Relaxed structures: Na2BaSiSe4

In Na2BaSiSe4, every Na atom was replaced by Li, K or Rb. Each began in the structure of Na2BaSiSe4, and the atoms and the lattice relaxed within its symmetry.

Na2BaSiSe4 (I-42m), relaxed in SG4 (VASP):
{"group": "I-42m", "cell": {"a": 7.425, "c": 7.945}, "sites": [["Ba", "2a", 0, 0, 0], ["Na", "4d", 0, 0.5, 0.25], ["Se", "8i", 0.1812, 0.1812, 0.341], ["Si", "2b", 0, 0, 0.5]]}

Na2BaSiSe4 (I-42m), relaxed in PBEsol+D3 (SIESTA):
{"group": "I-42m", "cell": {"a": 7.361, "c": 7.849}, "sites": [["Ba", "2a", 0, 0, 0], ["Na", "4d", 0, 0.5, 0.25], ["Se", "8i", 0.1853, 0.1853, 0.3413], ["Si", "2b", 0, 0, 0.5]]}

Li2BaSiSe4 (I-42m), relaxed in HSE06 (VASP):
{"group": "I-42m", "cell": {"a": 6.922, "c": 8.387}, "sites": [["Ba", "2a", 0, 0, 0], ["Li", "4d", 0, 0.5, 0.25], ["Se", "8i", 0.1892, 0.1892, 0.343], ["Si", "2b", 0, 0, 0.5]]}

Li2BaSiSe4 (I-42m), relaxed in PBEsol (GPAW):
{"group": "I-42m", "cell": {"a": 6.92, "c": 8.214}, "sites": [["Ba", "2a", 0, 0, 0], ["Li", "4d", 0, 0.5, 0.25], ["Se", "8i", 0.1912, 0.1912, 0.3403], ["Si", "2b", 0, 0, 0.5]]}

Li2BaSiSe4 (I-42m), relaxed in r2SCAN (VASP):
{"group": "I-42m", "cell": {"a": 6.943, "c": 8.37}, "sites": [["Ba", "2a", 0, 0, 0], ["Li", "4d", 0, 0.5, 0.25], ["Se", "8i", 0.1896, 0.1896, 0.3432], ["Si", "2b", 0, 0, 0.5]]}

Li2BaSiSe4 (I-42m), relaxed in SG4 (VASP):
{"group": "I-42m", "cell": {"a": 6.902, "c": 8.144}, "sites": [["Ba", "2a", 0, 0, 0], ["Li", "4d", 0, 0.5, 0.25], ["Se", "8i", 0.1916, 0.1916, 0.3399], ["Si", "2b", 0, 0, 0.5]]}

Li2BaSiSe4 (I-42m), relaxed in PBEsol+D3 (SIESTA):
{"group": "I-42m", "cell": {"a": 6.899, "c": 8.05}, "sites": [["Ba", "2a", 0, 0, 0], ["Li", "4d", 0, 0.5, 0.25], ["Se", "8i", 0.1936, 0.1936, 0.3389], ["Si", "2b", 0, 0, 0.5]]}

K2BaSiSe4 (I-42m), unstable to distortion according to a learned potential, relaxed in PBEsol (GPAW):
{"group": "I-42m", "cell": {"a": 8.166, "c": 7.805}, "sites": [["Ba", "2a", 0, 0, 0], ["K", "4d", 0, 0.5, 0.25], ["Se", "8i", 0.1644, 0.1644, 0.3353], ["Si", "2b", 0, 0, 0.5]]}

K2BaSiSe4 (I-42m), unstable to distortion according to a learned potential, relaxed in r2SCAN (VASP):
{"group": "I-42m", "cell": {"a": 8.248, "c": 7.908}, "sites": [["Ba", "2a", 0, 0, 0], ["K", "4d", 0, 0.5, 0.25], ["Se", "8i", 0.1621, 0.1621, 0.3371], ["Si", "2b", 0, 0, 0.5]]}

K2BaSiSe4 (I-42m), unstable to distortion according to a learned potential, relaxed in SG4 (VASP):
{"group": "I-42m", "cell": {"a": 8.23, "c": 7.773}, "sites": [["Ba", "2a", 0, 0, 0], ["K", "4d", 0, 0.5, 0.25], ["Se", "8i", 0.1625, 0.1625, 0.3343], ["Si", "2b", 0, 0, 0.5]]}

K2BaSiSe4 (I-42m), unstable to distortion according to a learned potential, relaxed in PBEsol+D3 (SIESTA):
{"group": "I-42m", "cell": {"a": 8.065, "c": 7.641}, "sites": [["Ba", "2a", 0, 0, 0], ["K", "4d", 0, 0.5, 0.25], ["Se", "8i", 0.1693, 0.1693, 0.3362], ["Si", "2b", 0, 0, 0.5]]}

Rb2BaSiSe4 (I-42m), unstable to distortion according to a learned potential, relaxed in PBEsol (GPAW):
{"group": "I-42m", "cell": {"a": 8.55, "c": 7.76}, "sites": [["Ba", "2a", 0, 0, 0], ["Rb", "4d", 0, 0.5, 0.25], ["Se", "8i", 0.1567, 0.1567, 0.3331], ["Si", "2b", 0, 0, 0.5]]}

Rb2BaSiSe4 (I-42m), unstable to distortion according to a learned potential, relaxed in r2SCAN (VASP):
{"group": "I-42m", "cell": {"a": 8.639, "c": 7.841}, "sites": [["Ba", "2a", 0, 0, 0], ["Rb", "4d", 0, 0.5, 0.25], ["Se", "8i", 0.1546, 0.1546, 0.3349], ["Si", "2b", 0, 0, 0.5]]}

Rb2BaSiSe4 (I-42m), unstable to distortion according to a learned potential, relaxed in SG4 (VASP):
{"group": "I-42m", "cell": {"a": 8.598, "c": 7.738}, "sites": [["Ba", "2a", 0, 0, 0], ["Rb", "4d", 0, 0.5, 0.25], ["Se", "8i", 0.1551, 0.1551, 0.3324], ["Si", "2b", 0, 0, 0.5]]}

Rb2BaSiSe4 (I-42m), unstable to distortion according to a learned potential, relaxed in PBEsol+D3 (SIESTA):
{"group": "I-42m", "cell": {"a": 8.427, "c": 7.555}, "sites": [["Ba", "2a", 0, 0, 0], ["Rb", "4d", 0, 0.5, 0.25], ["Se", "8i", 0.1621, 0.1621, 0.3341], ["Si", "2b", 0, 0, 0.5]]}
